Relaxed structures: Zn2CuGaSe4

The Cu and Ga atoms of Zn2CuGaSe4 were arranged in different patterns on the sites that they share. All patterns used one cell of 16 atoms with 4 of these sites, and the atoms and the lattice relaxed.

Zn2CuGaSe4 (Fmm2), relaxed in r2SCAN (VASP):
{"group": "Fmm2", "cell": {"a": 7.979, "b": 7.979, "c": 11.202}, "sites": [["Cu", "4a", 0, 0, 0.9998], ["Ga", "4a", 0, 0, 0.5002], ["Se", "8c", 0, 0.2491, 0.1225], ["Se", "8d", 0.2493, 0, 0.8774], ["Zn", "8b", 0.25, 0.25, 0.2501]]}

Zn2CuGaSe4 (Fmm2), relaxed in PBEsol (GPAW):
{"group": "Fmm2", "cell": {"a": 7.942, "b": 7.945, "c": 11.168}, "sites": [["Cu", "4a", 0, 0, 0], ["Ga", "4a", 0, 0, 0.5], ["Se", "8c", 0, 0.2467, 0.1231], ["Se", "8d", 0.2466, 0, 0.8769], ["Zn", "8b", 0.25, 0.25, 0.25]]}

Zn2CuGaSe4 (Fmm2), relaxed in LDA (SIESTA):
{"group": "Fmm2", "cell": {"a": 7.929, "b": 7.935, "c": 11.163}, "sites": [["Cu", "4a", 0, 0, 0.0002], ["Ga", "4a", 0, 0, 0.4999], ["Se", "8c", 0, 0.2476, 0.1224], ["Se", "8d", 0.2474, 0, 0.8776], ["Zn", "8b", 0.25, 0.25, 0.25]]}

Zn2CuGaSe4 (Amm2), relaxed in PBEsol (GPAW):
{"group": "Amm2", "cell": {"a": 3.973, "b": 7.94, "c": 11.232}, "sites": [["Cu", "2a", 0, 0, 0.0066], ["Ga", "2a", 0, 0, 0.4907], ["Se", "2b", 0.5, 0, 0.1179], ["Se", "2b", 0.5, 0, 0.6275], ["Se", "4d", 0, 0.2396, 0.8778], ["Zn", "4e", 0.5, 0.2292, 0.2509]]}

Zn2CuGaSe4 (Pmm2), relaxed in r2SCAN (VASP):
{"group": "Pmm2", "cell": {"a": 3.993, "b": 7.985, "c": 5.636}, "sites": [["Cu", "1a", 0, 0, 0.0165], ["Ga", "1b", 0, 0.5, 0.9792], ["Se", "1c", 0.5, 0, 0.2468], ["Se", "1d", 0.5, 0.5, 0.2443], ["Se", "2g", 0, 0.2448, 0.7561], ["Zn", "2h", 0.5, 0.2377, 0.5005]]}

Zn2CuGaSe4 (Pmm2), relaxed in PBEsol (GPAW):
{"group": "Pmm2", "cell": {"a": 3.979, "b": 7.945, "c": 5.61}, "sites": [["Cu", "1a", 0, 0, 0.0165], ["Ga", "1b", 0, 0.5, 0.9795], ["Se", "1c", 0.5, 0, 0.2448], ["Se", "1d", 0.5, 0.5, 0.2485], ["Se", "2g", 0, 0.2414, 0.7549], ["Zn", "2h", 0.5, 0.2383, 0.5004]]}

Zn2CuGaSe4 (Pmm2), relaxed in LDA (SIESTA):
{"group": "Pmm2", "cell": {"a": 3.976, "b": 7.93, "c": 5.61}, "sites": [["Cu", "1a", 0, 0, 0.0185], ["Ga", "1b", 0, 0.5, 0.9779], ["Se", "1c", 0.5, 0, 0.245], ["Se", "1d", 0.5, 0.5, 0.2454], ["Se", "2g", 0, 0.2418, 0.7562], ["Zn", "2h", 0.5, 0.2395, 0.5004]]}
